Relaxed point defects in Al2GeMgN4 (Pmn21)

Each is one defect in a periodic cell, named by the atoms that it adds and removes. Nearby atoms may have rearranged, and its site needn't be the most stable one. Unless it was free, the lattice is the bulk crystal's, which may come from another functional.

One interstitial N atom (Al16Ge8Mg8N33, charge -2, atomic moments summing to 0.7 μB), loosely relaxed in r2SCAN+rVV10:
65
Lattice="6.3817 5.4366 -5.0698 6.3817 -5.4366 -5.0698 -6.3817 5.4366 -5.0698" pbc="T T T"
N 6.367 4.337 -13.307
Al 4.791 3.6 -12.667
Al 7.98 3.631 -12.678
Ge 3.196 6.394 -12.671
N 1.615 3.626 -10.772
N 4.891 3.603 -10.777
N 7.844 3.608 -10.806
N 3.199 6.543 -10.793
N 1.466 9.039 -10.783
N 3.284 1.064 -10.738
N 9.405 1.219 -10.744
N 6.371 0.88 -10.581
Ge 6.388 4.538 -10.16
N 0.315 1.023 -10.073
Al 4.837 1.856 -10.082
Al 7.881 1.883 -10.086
Ge 0.066 4.402 -10.098
Mg 3.253 4.615 -10.098
Al 1.587 7.275 -10.121
Al 1.828 1.936 -10.01
N -1.723 1.864 -8.256
N 6.447 4.375 -8.311
N 1.729 7.316 -8.258
N 6.418 -1.039 -8.21
N 4.74 1.92 -8.207
N 8.065 1.867 -8.211
N 0.046 4.336 -8.212
N -1.682 7.235 -8.165
N 9.603 -0.863 -8.097
N 1.86 1.948 -8.123
N 3.221 -0.842 -8.037
N 3.213 4.623 -8.016
Mg 0.073 0.936 -7.828
Al 4.812 -1.808 -7.591
Al 8.033 -1.809 -7.592
Mg 6.388 0.93 -7.551
Al -1.572 3.601 -7.587
Al 7.989 3.627 -7.582
Mg 0.056 6.332 -7.607
Ge 3.289 0.978 -7.503
Al 1.669 3.668 -7.509
Ge -3.181 6.365 -7.535
Ge 3.242 6.449 -7.516
Al 4.858 3.747 -7.441
N 5.145 5.572 -6.193
N 4.965 -1.928 -5.716
N -1.46 3.623 -5.71
N 0.015 0.919 -5.592
N 3.192 0.939 -5.626
N 4.901 3.266 -5.627
N 1.547 3.61 -5.638
N 6.417 0.782 -5.467
Mg 3.349 4.608 -5.165
Al 4.841 -3.759 -5.106
Mg 3.215 -1.034 -5.083
Al -1.571 1.857 -5.099
Mg -3.204 4.542 -5.066
Ge 6.29 4.505 -5.082
Al 4.799 1.639 -4.956
Al 1.62 1.81 -5.045
Ge 0.034 4.507 -5.019
N -1.704 1.929 -3.246
N 1.708 1.844 -3.136
N 3.217 -0.888 -2.97
Mg -0.036 0.902 -2.526

One interstitial Al atom (Al17Ge8Mg8N32, charge +3), loosely relaxed in r2SCAN+rVV10:
65
Lattice="6.3817 5.4366 -5.0698 6.3817 -5.4366 -5.0698 -6.3817 5.4366 -5.0698" pbc="T T T"
N 6.362 4.388 -13.279
Al 4.78 3.605 -12.652
Al 7.964 3.606 -12.661
N 3.179 6.744 -10.871
N 9.561 1.026 -10.825
N 7.81 3.576 -10.791
Mg 3.176 4.837 -10.776
N 1.439 9.06 -10.775
N 6.471 0.802 -10.652
N 3.18 1.127 -10.706
N 1.597 3.52 -10.685
N 4.76 3.52 -10.686
Al 1.411 1.663 -10.251
Al 4.948 1.662 -10.248
Al 7.984 1.82 -10.174
Ge 0.013 4.474 -10.094
Ge 6.342 4.474 -10.094
Al 1.562 7.313 -10.138
Ge -0.048 9.891 -10.085
Al 3.176 2.955 -9.319
N -1.685 1.909 -8.304
N 1.779 1.931 -8.341
N 4.575 1.931 -8.343
N 8.041 1.91 -8.303
N 1.701 7.291 -8.269
N 6.375 -1.048 -8.212
N -0.008 4.376 -8.232
N 6.365 4.374 -8.232
N -1.71 7.291 -8.203
N 3.178 -0.888 -8.062
N 3.178 4.471 -8.135
N 9.559 -0.812 -7.924
Ge 9.56 1.102 -7.673
Mg 0.021 6.331 -7.679
Al 4.774 -1.832 -7.593
Al 7.957 -1.832 -7.585
Mg -0.009 0.934 -7.634
Mg 6.366 0.934 -7.634
Al -1.607 3.648 -7.584
Al 7.965 3.649 -7.583
Ge -3.204 6.396 -7.565
Ge 3.178 6.37 -7.64
Ge 3.176 0.878 -7.535
Al 1.515 3.653 -7.485
Al 4.841 3.654 -7.486
N 4.929 -1.861 -5.723
N 3.18 1.031 -5.69
N 4.85 3.539 -5.651
N -1.464 3.624 -5.706
N 6.27 -4.635 -5.582
N 1.51 3.539 -5.65
N -0.027 0.857 -5.529
N 6.384 0.857 -5.53
Al 4.756 -3.617 -5.106
Mg 3.179 -0.947 -5.07
Al -1.585 1.876 -5.069
Mg -3.204 4.505 -5.092
Al 1.58 1.777 -5.021
Al 4.777 1.778 -5.02
Ge 0.025 4.453 -5.018
Mg 3.18 4.532 -5.01
N -1.726 1.853 -3.199
N 1.684 1.854 -3.133
N 3.18 -0.849 -2.952
Mg -0.046 0.893 -2.61

One interstitial Ge atom (Al16Ge9Mg8N32, charge +4), loosely relaxed in r2SCAN+rVV10:
65
Lattice="6.3817 5.4366 -5.0698 6.3817 -5.4366 -5.0698 -6.3817 5.4366 -5.0698" pbc="T T T"
N 6.386 4.14 -13.429
Al 4.771 3.565 -12.694
Al 8.002 3.566 -12.693
Ge 3.211 6.39 -12.637
N 1.529 8.958 -10.859
N 3.193 1.044 -10.757
N 9.582 1.046 -10.757
N 1.502 3.598 -10.751
N 4.904 3.58 -10.825
N 7.867 3.581 -10.824
N 3.208 6.5 -10.781
N 6.387 0.896 -10.611
Al 1.61 1.841 -10.18
Mg 3.235 4.545 -10.225
Ge 6.385 4.461 -10.184
Al 4.786 1.831 -10.14
Al 7.987 1.831 -10.14
Ge 0.005 4.49 -10.132
Al 1.602 7.223 -10.133
Mg 0.007 0.605 -8.383
N 4.627 1.864 -8.273
N 8.147 1.865 -8.273
N 6.386 4.404 -8.308
N -1.734 7.254 -8.26
N 1.744 7.256 -8.259
N 6.386 -1.023 -8.233
N -1.577 1.922 -8.173
N 1.59 1.922 -8.179
N 0.005 4.329 -8.196
N 3.18 -0.853 -8.084
N 9.593 -0.854 -8.086
N 3.295 4.642 -8.131
Al 4.803 3.618 -7.658
Al 7.97 3.618 -7.657
Al -1.759 3.796 -7.745
Al 1.768 3.792 -7.745
Al 4.785 -1.767 -7.564
Al 7.988 -1.767 -7.565
Ge 3.179 0.955 -7.567
Mg 6.387 0.962 -7.62
Ge -3.213 6.425 -7.561
Mg 0.006 6.392 -7.638
Ge 3.222 6.423 -7.56
Ge 0.001 2.414 -6.807
N -1.377 3.495 -5.824
N 1.384 3.495 -5.825
N 4.863 3.522 -5.79
N 4.889 -1.839 -5.68
N 3.183 1.064 -5.71
N 6.387 0.857 -5.506
N 0.003 0.98 -5.525
N 6.387 -4.626 -5.423
Mg 3.156 -0.891 -5.156
Ge 6.387 4.313 -5.172
Al 4.784 -3.596 -5.109
Al 4.79 1.786 -5.065
Mg -3.205 4.512 -5.11
Mg 3.214 4.512 -5.113
Ge 0.005 4.581 -4.997
Al -1.684 1.783 -4.918
Al 1.69 1.784 -4.923
N 3.095 -0.793 -3.062
N -1.67 1.905 -3.1
N 1.679 1.906 -3.103
Mg 0.005 0.9 -2.502

One interstitial Ge atom (Al16Ge9Mg8N32, charge +2), loosely relaxed in r2SCAN+rVV10:
65
Lattice="6.3817 5.4366 -5.0698 6.3817 -5.4366 -5.0698 -6.3817 5.4366 -5.0698" pbc="T T T"
N 6.453 4.417 -13.314
Al 4.859 3.591 -12.821
Al 7.992 3.605 -12.648
N 5.004 3.54 -10.955
Mg 3.185 4.548 -11.003
N 1.358 3.545 -10.947
N 3.177 1.058 -10.779
N 7.884 3.585 -10.779
N 3.179 6.529 -10.848
N 1.493 9.001 -10.807
N 9.56 1.1 -10.746
N 6.393 0.846 -10.622
Al 1.513 1.799 -10.275
Al 4.841 1.801 -10.271
Ge 6.38 4.474 -10.156
Al 7.957 1.834 -10.141
Al 1.592 7.24 -10.148
Ge 0.071 9.93 -10.088
Ge 3.172 3.293 -9.031
N -1.687 1.882 -8.274
N 8.044 1.882 -8.274
N 1.754 1.972 -8.267
N 4.606 1.968 -8.265
N -0.013 4.373 -8.252
N 6.366 4.37 -8.255
N 1.706 7.28 -8.259
N 6.287 -1.023 -8.241
N -1.708 7.246 -8.244
N 3.179 -0.867 -8.084
N 9.561 -0.864 -8.049
Al 7.883 -1.844 -7.745
Ge 9.56 1.033 -7.677
Mg 0.006 6.336 -7.654
Al 4.747 -1.832 -7.577
Mg -0.012 0.923 -7.634
Mg 6.369 0.921 -7.635
Al -1.63 3.632 -7.61
Al 7.984 3.632 -7.611
Ge -3.203 6.372 -7.59
Ge 3.18 0.896 -7.541
N 3.174 4.495 -7.543
Ge 3.178 6.419 -7.538
Al 1.401 3.645 -7.334
Al 4.951 3.641 -7.337
N 4.86 -1.852 -5.708
N 3.178 1.069 -5.703
N -1.518 3.565 -5.736
N 6.345 -4.59 -5.556
N -0.016 0.86 -5.54
N 6.374 0.861 -5.542
N 1.408 3.546 -5.53
N 4.948 3.547 -5.532
Al 4.781 -3.604 -5.072
Ge 6.36 -0.959 -5.083
Mg 3.18 -0.917 -5.074
Al -1.616 1.804 -5.079
Mg -3.204 4.514 -5.112
Mg 3.178 4.533 -5.148
Al 1.56 1.764 -5.02
Al 4.797 1.763 -5.023
Ge -0.097 4.493 -5.014
N -1.733 1.843 -3.19
N 1.682 1.811 -3.17
N 3.177 -0.868 -3
Mg -0.034 0.897 -2.589

One interstitial Ge atom (Al16Ge9Mg8N32, charge +3, atomic moments summing to 0.8 μB), loosely relaxed in r2SCAN+rVV10:
65
Lattice="6.3817 5.4366 -5.0698 6.3817 -5.4366 -5.0698 -6.3817 5.4366 -5.0698" pbc="T T T"
N 6.386 4.26 -13.409
Al 4.784 3.607 -12.698
Al 7.989 3.607 -12.698
N 3.239 1.033 -10.776
N 9.535 1.033 -10.775
N 1.5 3.609 -10.77
N 4.908 3.588 -10.819
N 7.865 3.588 -10.819
N 3.194 6.499 -10.794
N 1.525 8.981 -10.843
N 6.387 0.882 -10.629
Al 1.651 1.84 -10.234
Mg 3.223 4.542 -10.217
Al 1.587 7.237 -10.15
Al 4.805 1.833 -10.137
Al 7.968 1.833 -10.137
Ge 0.005 4.504 -10.142
Ge 6.386 4.453 -10.138
Mg 0.006 0.763 -8.437
N -1.732 1.892 -8.308
N 1.743 1.893 -8.308
N 4.681 1.862 -8.27
N 8.093 1.862 -8.269
N 6.386 4.38 -8.27
N -1.708 7.292 -8.276
N 1.717 7.291 -8.276
N 6.386 -1.048 -8.238
N 0.004 4.386 -8.247
N 3.195 -0.861 -8.09
N 9.578 -0.861 -8.09
N 3.251 4.615 -8.117
Al -1.698 3.713 -7.767
Al 1.707 3.712 -7.766
Mg 0.005 6.383 -7.657
Al 4.777 -1.772 -7.566
Al 7.996 -1.772 -7.566
Mg 6.387 0.941 -7.624
Ge 3.212 0.953 -7.604
Ge 9.562 0.953 -7.603
Al 4.793 3.615 -7.641
Al 7.979 3.614 -7.641
Ge -3.152 6.401 -7.564
Ge 3.161 6.401 -7.563
Ge 0.003 2.301 -6.619
N -1.401 3.482 -5.778
N 1.409 3.481 -5.778
N 4.866 3.544 -5.773
N 4.89 -1.828 -5.7
N 3.197 1.063 -5.725
N 6.387 -4.595 -5.473
N 6.387 0.87 -5.54
N 0.005 0.95 -5.272
Al 4.741 -3.596 -5.165
Ge 6.386 4.361 -5.161
Mg 3.168 -0.894 -5.149
Al 4.804 1.8 -5.08
Mg -3.193 4.513 -5.116
Mg 3.202 4.512 -5.116
Ge 0.004 4.57 -5
Al -1.737 1.781 -4.863
Al 1.746 1.781 -4.864
N -1.715 1.889 -3.055
N 1.724 1.889 -3.055
N 3.14 -0.822 -3.048
Mg 0.005 0.901 -2.547

One interstitial Ge atom (Al16Ge9Mg8N32, charge +1, atomic moments summing to 0.6 μB), loosely relaxed in r2SCAN+rVV10:
65
Lattice="6.3817 5.4366 -5.0698 6.3817 -5.4366 -5.0698 -6.3817 5.4366 -5.0698" pbc="T T T"
N 6.456 4.413 -13.333
Al 4.867 3.575 -12.844
Al 7.992 3.612 -12.648
Mg 3.177 4.559 -11.096
N 1.353 3.482 -11.012
N 4.989 3.546 -10.987
N 3.196 6.542 -10.887
N 3.186 1.046 -10.774
N 7.87 3.594 -10.78
N 1.507 8.988 -10.808
N 9.56 1.144 -10.705
N 6.354 0.879 -10.609
Al 1.546 1.784 -10.262
Ge 6.354 4.473 -10.168
Al 7.93 1.845 -10.135
Al 4.777 1.869 -10.141
Ge 0.025 4.451 -10.132
Al 1.615 7.223 -10.137
Ge 0.067 9.908 -10.113
Ge 2.974 3.649 -9.043
N -1.662 1.887 -8.276
N 8.045 1.879 -8.274
N 1.779 2.022 -8.285
N 6.344 4.354 -8.265
N -1.715 7.236 -8.269
N 6.293 -1.049 -8.245
N 4.733 1.825 -8.186
N -0.051 4.379 -8.223
N 1.71 7.28 -8.245
N 3.174 -0.867 -8.074
N 9.566 -0.865 -8.094
Al 7.884 -1.885 -7.804
Mg 0.017 0.925 -7.657
Ge 9.574 1.044 -7.713
Al 4.75 -1.826 -7.571
Ge 3.226 0.93 -7.573
Mg 6.419 0.865 -7.589
Al -1.65 3.631 -7.599
Al 7.967 3.625 -7.614
Mg -0.01 6.349 -7.632
Ge -3.193 6.36 -7.582
Ge 3.178 6.433 -7.494
Al 4.906 3.551 -7.404
N 3.19 4.531 -7.377
Al 1.376 3.655 -7.308
N 4.878 -1.842 -5.701
N 3.175 1.065 -5.719
N -1.526 3.568 -5.727
N -0.018 0.861 -5.558
N 4.969 3.51 -5.562
N 6.356 -4.598 -5.547
N 6.413 0.83 -5.509
N 1.389 3.545 -5.501
Mg 3.198 4.53 -5.187
Al 4.801 -3.59 -5.068
Mg 3.18 -0.916 -5.086
Al -1.612 1.803 -5.082
Mg -3.205 4.515 -5.098
Al 1.565 1.747 -5.034
Al 4.81 1.737 -5.047
Ge -0.115 4.523 -5.011
N -1.734 1.84 -3.185
N 1.686 1.767 -3.19
N 3.163 -0.88 -3.006
Mg -0.038 0.877 -2.577

N in place of one Mg atom (Al16Ge8Mg7N33, charge +1), loosely relaxed in r2SCAN+rVV10:
64
Lattice="6.3817 5.4366 -5.0698 6.3817 -5.4366 -5.0698 -6.3817 5.4366 -5.0698" pbc="T T T"
N 6.355 4.34 -13.366
Al 4.793 3.616 -12.669
Al 7.962 3.679 -12.669
N 3.191 1.063 -10.798
N 9.585 1.071 -10.759
N 1.483 3.591 -10.8
N 4.884 3.578 -10.797
N 7.866 3.587 -10.793
N 3.19 6.497 -10.754
N 1.496 9.021 -10.79
N 6.389 0.881 -10.585
Al 1.581 1.814 -10.159
Al 7.981 1.835 -10.153
Al 4.78 1.824 -10.133
Ge 0.014 4.509 -10.131
Mg 3.192 4.492 -10.117
Ge 6.371 4.481 -10.139
Al 1.566 7.286 -10.107
N 1.736 1.931 -8.317
N 4.655 1.863 -8.258
N 8.158 1.867 -8.26
N 6.393 4.309 -8.258
N 0.005 4.403 -8.251
N -1.7 7.296 -8.263
N 6.376 -1.051 -8.24
N -1.422 1.711 -8.184
N 1.698 7.328 -8.239
N 9.567 -0.896 -8.091
N 3.18 -0.847 -8.06
N 3.186 4.588 -8.043
Mg 6.357 0.935 -7.652
N -0.454 1.155 -7.731
Al 4.762 -1.775 -7.594
Al 7.954 -1.849 -7.602
Ge 3.144 0.973 -7.598
Al 1.589 3.622 -7.59
Al 4.778 3.613 -7.598
Al 7.996 3.63 -7.586
Ge -3.185 6.405 -7.597
Mg 0.008 6.386 -7.622
Ge 3.168 6.403 -7.587
Ge 9.413 0.812 -7.487
Al -1.567 3.789 -7.536
N 4.893 -1.837 -5.693
N 3.179 1.081 -5.724
N -1.498 3.579 -5.707
N 1.476 3.588 -5.716
N 4.893 3.582 -5.729
N 6.404 -4.579 -5.635
N 6.386 0.886 -5.548
Al 4.856 -3.635 -5.321
N -0.031 0.885 -5.327
Mg 3.175 -0.881 -5.116
Al 1.578 1.821 -5.087
Al 4.782 1.831 -5.076
Mg -3.206 4.549 -5.074
Mg 3.191 4.52 -5.129
Ge 6.377 4.495 -5.075
Al -1.593 1.832 -5.011
Ge 0.007 4.494 -5.043
N 1.721 1.861 -3.199
N -1.728 1.895 -3.132
N 3.209 -0.884 -3.014
Mg 0.01 0.873 -2.693

N in place of one Mg atom (Al16Ge8Mg7N33, charge +3), loosely relaxed in r2SCAN+rVV10:
64
Lattice="6.3817 5.4366 -5.0698 6.3817 -5.4366 -5.0698 -6.3817 5.4366 -5.0698" pbc="T T T"
N 6.257 4.817 -13.115
Al 4.653 3.615 -12.633
Al 8.034 3.706 -12.619
Ge 3.126 6.284 -12.589
N 3.188 1.081 -10.821
N 9.613 1.095 -10.767
N 1.485 3.577 -10.809
N 4.843 3.571 -10.792
N 7.885 3.594 -10.778
N 3.137 6.496 -10.76
N 1.452 9.066 -10.74
N 6.399 0.885 -10.565
Ge 6.357 4.391 -10.182
Al 1.603 1.835 -10.143
Al 4.781 1.806 -10.133
Al 8.006 1.824 -10.136
Mg 3.152 4.522 -10.109
Al 1.538 7.289 -10.111
N 1.714 1.872 -8.272
N 4.668 1.904 -8.254
N 8.194 1.898 -8.25
N 0.007 4.382 -8.269
N 6.391 4.413 -8.314
N -1.684 7.34 -8.268
N 6.366 -1.058 -8.235
N 1.669 7.391 -8.231
N 9.515 -0.894 -8.105
N 3.204 -0.845 -8.071
N -1.374 1.516 -8.057
N 3.169 4.606 -8.03
Mg 6.391 0.927 -7.658
Al 7.933 -1.86 -7.618
Al 4.78 -1.822 -7.588
Ge 3.197 0.965 -7.598
Al 1.579 3.626 -7.606
Al 4.769 3.661 -7.602
Al 8.008 3.657 -7.591
Mg 0.002 6.354 -7.613
Ge 3.178 6.435 -7.591
N -0.359 0.678 -7.465
Al -1.518 3.638 -7.55
N -0.169 0.792 -6.045
N 4.897 -1.893 -5.677
N 3.213 1.064 -5.73
N -1.495 3.601 -5.706
N 1.455 3.586 -5.735
N 4.907 3.624 -5.689
N 6.416 -4.526 -5.589
N 6.379 0.88 -5.551
Al 4.86 -3.655 -5.085
Mg 3.218 -0.899 -5.081
Ge 6.387 -0.942 -5.076
Al 4.811 1.837 -5.08
Al -1.689 1.875 -5.107
Al 1.669 1.867 -5.147
Mg 3.164 4.549 -5.144
Mg -3.194 4.567 -5.099
Ge 6.359 4.593 -5.105
Ge -0.006 4.498 -5.031
N 1.686 1.813 -3.275
N -1.691 1.854 -3.24
N 3.248 -0.908 -2.986
Mg -0.003 0.924 -2.577
Ge 3.209 0.944 -2.551

N in place of one Mg atom (Al16Ge8Mg7N33, charge -1), loosely relaxed in r2SCAN+rVV10:
64
Lattice="6.3817 5.4366 -5.0698 6.3817 -5.4366 -5.0698 -6.3817 5.4366 -5.0698" pbc="T T T"
N 6.384 4.25 -13.382
Al 4.815 3.61 -12.695
Al 7.953 3.61 -12.694
Ge 3.369 6.343 -12.667
N 3.164 1.049 -10.771
N 9.604 1.048 -10.772
N 4.888 3.546 -10.804
N 7.88 3.546 -10.804
N 1.482 3.591 -10.785
N 3.254 6.492 -10.797
N 1.51 8.993 -10.797
N 6.384 0.887 -10.53
Al 1.508 1.789 -10.236
Mg 3.201 4.514 -10.159
Al 1.613 7.246 -10.156
Al 4.745 1.811 -10.122
Al 8.024 1.811 -10.122
Ge 6.384 4.423 -10.114
Ge 0.002 9.898 -10.133
N 4.51 1.824 -8.256
N 8.257 1.823 -8.256
N -1.402 1.852 -8.323
N 1.404 1.853 -8.32
N 0.003 4.538 -8.286
N -1.714 7.273 -8.268
N 1.718 7.273 -8.269
N 6.384 -1.053 -8.228
N 6.384 4.149 -8.237
N 3.16 -0.889 -8.075
N 9.607 -0.89 -8.076
N 3.148 4.531 -8.057
Mg 6.384 0.962 -7.705
Al 4.769 -1.802 -7.589
Al 7.999 -1.803 -7.588
Ge 3.017 0.908 -7.595
Al -1.455 3.611 -7.587
Al 1.463 3.613 -7.588
Al 4.729 3.567 -7.584
Al 8.039 3.566 -7.584
Ge -3.178 6.365 -7.587
Mg 0.002 6.429 -7.599
Ge 3.183 6.366 -7.587
N -0.004 1.848 -7.55
N 6.385 -4.632 -5.703
N 4.905 -1.845 -5.716
N 3.134 1.055 -5.726
N -1.481 3.575 -5.695
N 1.486 3.574 -5.696
N 4.877 3.556 -5.727
N 6.385 0.903 -5.608
Al 4.878 -3.648 -5.169
Mg 3.186 -0.923 -5.089
Ge 6.384 -0.899 -5.08
N 0.003 0.807 -5.05
Al 4.774 1.81 -5.086
Mg -3.195 4.513 -5.103
Mg 3.2 4.512 -5.103
Al -1.551 1.803 -5.022
Al 1.557 1.803 -5.021
Ge 0.003 4.477 -5.028
N -1.743 1.885 -3.137
N 1.749 1.885 -3.137
N 3.239 -0.906 -2.986
Mg 0.003 0.815 -2.781

N in place of one Mg atom (Al16Ge8Mg7N33, charge -3), loosely relaxed in r2SCAN+rVV10:
64
Lattice="6.3817 5.4366 -5.0698 6.3817 -5.4366 -5.0698 -6.3817 5.4366 -5.0698" pbc="T T T"
N 6.397 4.225 -13.369
Al 4.803 3.65 -12.673
Al 7.992 3.656 -12.672
N 3.191 1.077 -10.765
N 9.618 1.053 -10.779
N 1.47 3.562 -10.777
N 4.906 3.563 -10.786
N 7.896 3.558 -10.778
N 1.52 8.982 -10.79
N 3.176 6.438 -10.733
N 6.395 0.867 -10.593
Al 1.52 1.782 -10.079
Al 4.796 1.81 -10.111
Al 8.017 1.8 -10.101
Ge 0.006 4.485 -10.073
Mg 3.186 4.463 -10.117
Ge 6.401 4.473 -10.126
Al 1.595 7.251 -10.094
Ge 0.024 9.916 -10.119
N 6.382 -1.084 -8.251
N 1.867 1.944 -8.3
N -0.693 1.997 -8.328
N 4.716 1.834 -8.238
N 7.95 1.804 -8.218
N 6.407 4.294 -8.247
N 0.086 4.577 -8.21
N -1.72 7.317 -8.238
N 1.75 7.32 -8.23
N 3.21 -0.863 -8.085
N 9.546 -0.913 -8.057
N 3.226 4.559 -8.043
Al 7.966 -1.853 -7.58
Al 4.779 -1.828 -7.591
Mg 6.33 0.859 -7.587
Ge 3.185 0.959 -7.594
Al -1.453 3.562 -7.626
Al 1.573 3.595 -7.6
Al 4.805 3.589 -7.586
Al 8.024 3.581 -7.593
Ge -3.191 6.399 -7.57
Ge 3.218 6.382 -7.571
Mg 0.02 6.468 -7.603
Ge 9.433 0.884 -7.535
N 6.423 -4.644 -5.704
N 4.915 -1.842 -5.729
N 3.205 1.037 -5.702
N -1.473 3.564 -5.72
N 1.504 3.571 -5.71
N 4.903 3.555 -5.715
N 6.385 0.878 -5.513
N 0.011 0.848 -5.293
Al -1.57 1.788 -5.089
Al 1.587 1.793 -5.085
Mg -3.175 4.529 -5.131
Ge 0.01 4.472 -5.062
Mg 3.213 4.528 -5.106
Al 4.931 -3.623 -4.977
Mg 3.222 -0.946 -5.047
Al 4.793 1.816 -5.041
N 4.099 -3.374 -3.303
N -1.716 1.878 -3.193
N 1.732 1.873 -3.191
N 3.221 -0.84 -2.966
Mg 0.012 0.867 -2.719

N in place of one Mg atom (Al16Ge8Mg7N33, charge -4, atomic moments summing to 0.6 μB), relaxed in r2SCAN+rVV10:
64
Lattice="6.3817 5.4366 -5.0698 6.3817 -5.4366 -5.0698 -6.3817 5.4366 -5.0698" pbc="T T T"
N 6.444 4.206 -13.392
Al 8.016 3.648 -12.684
Al 4.853 3.662 -12.682
N 9.615 1.048 -10.797
N 3.212 1.083 -10.756
N 1.492 3.552 -10.765
N 4.938 3.568 -10.783
N 7.911 3.597 -10.811
N 1.537 8.982 -10.805
N 6.396 0.854 -10.651
N 3.225 6.455 -10.66
Al 8.005 1.832 -10.153
Al 1.549 1.778 -10.087
Al 4.831 1.809 -10.115
Ge 0.021 4.474 -10.081
Mg 3.213 4.484 -10.134
Ge 6.423 4.501 -10.12
Al 1.628 7.244 -10.093
Ge 0.043 9.919 -10.128
N 6.374 -1.091 -8.268
N 1.82 1.903 -8.282
N 7.797 1.959 -8.348
N 10.272 2.042 -8.317
N -0.906 1.845 -8.231
N 4.724 1.822 -8.237
N 6.388 4.377 -8.236
N 0.057 4.477 -8.217
N -1.688 7.311 -8.229
N 1.754 7.301 -8.219
N 9.645 -0.966 -8.134
N 3.232 -0.867 -8.086
N 3.227 4.536 -8.048
Al 4.794 -1.837 -7.58
Al 8.017 -1.761 -7.58
Mg 6.383 0.852 -7.562
Ge 3.188 0.958 -7.595
Al -1.519 3.497 -7.621
Al 1.586 3.575 -7.601
Al 4.826 3.587 -7.601
Al 8.016 3.623 -7.619
Ge -3.178 6.434 -7.566
Mg 0.024 6.4 -7.649
Ge 3.239 6.372 -7.591
Ge 9.173 0.808 -7.491
N 6.425 -4.623 -5.669
N 4.922 -1.864 -5.704
N 3.222 1.048 -5.699
N -1.469 3.568 -5.722
N 1.516 3.577 -5.714
N 4.927 3.553 -5.735
N 6.383 0.876 -5.467
N 0.054 0.873 -5.286
Al -1.539 1.791 -5.104
Al 1.613 1.813 -5.06
Mg -3.16 4.526 -5.136
Ge 0.013 4.476 -5.076
Mg 3.237 4.528 -5.119
Mg 3.23 -0.939 -5.037
Al 4.804 1.828 -5.029
Al 4.868 -3.655 -4.91
N -1.697 1.882 -3.188
N 1.747 1.921 -3.168
N 3.215 -0.798 -2.966
Mg 0.03 0.922 -2.687

N in place of one Al atom (Al15Ge8Mg8N33, charge +2), loosely relaxed in r2SCAN+rVV10:
64
Lattice="6.3817 5.4366 -5.0698 6.3817 -5.4366 -5.0698 -6.3817 5.4366 -5.0698" pbc="T T T"
N 6.386 4.328 -13.319
Al 4.794 3.619 -12.665
Al 7.972 3.596 -12.663
N 9.518 1.045 -10.786
N 4.918 3.576 -10.79
N 7.881 3.575 -10.783
N 3.186 6.507 -10.788
N 1.447 8.979 -10.79
N 1.642 3.265 -10.661
N 6.359 0.844 -10.605
N 3.016 1.321 -10.627
Ge 6.409 4.523 -10.156
Mg 3.309 4.604 -10.154
Al 7.958 1.817 -10.132
Al 4.904 1.881 -10.081
Al 1.594 7.242 -10.115
N 2.138 2.176 -9.997
Ge -0.046 4.399 -10.045
N 1.906 2.014 -8.668
N 8.07 1.862 -8.255
N 6.375 4.394 -8.277
N 6.423 -1.093 -8.212
N -1.752 1.901 -8.25
N 4.733 1.851 -8.239
N -0.012 4.341 -8.207
N -1.743 7.275 -8.229
N 1.699 7.279 -8.244
N 3.196 -0.891 -8.1
N 3.211 4.573 -8.087
N 9.561 -0.884 -8.028
Mg -0.019 0.901 -7.893
Al 4.801 -1.857 -7.62
Al 8.018 -1.883 -7.648
Ge 3.302 0.885 -7.633
Mg 6.426 0.871 -7.595
Ge 9.554 0.963 -7.589
Al 4.802 3.627 -7.58
Al 7.938 3.611 -7.587
Al 1.625 3.723 -7.605
Mg -0.01 6.345 -7.632
Ge 3.198 6.402 -7.585
Al -1.626 3.616 -7.538
N 3.154 1.038 -5.78
N 1.487 3.551 -5.756
N 4.914 -1.901 -5.728
N -0.001 0.883 -5.679
N 4.869 3.479 -5.717
N -1.517 3.619 -5.669
N 6.214 -4.668 -5.485
N 6.415 0.759 -5.498
Al 4.749 -3.677 -5.064
Mg 3.189 -0.938 -5.076
Al -1.58 1.822 -5.088
Al 1.552 1.792 -5.119
Al 4.779 1.761 -5.068
Mg -3.277 4.531 -5.105
Mg 3.209 4.512 -5.099
Ge 6.333 4.454 -5.066
Ge 0.006 4.467 -5.041
N -1.691 1.838 -3.204
N 1.642 1.832 -3.228
N 3.171 -0.825 -2.896
Ge 3.116 0.999 -2.564
Mg -0.026 0.89 -2.439
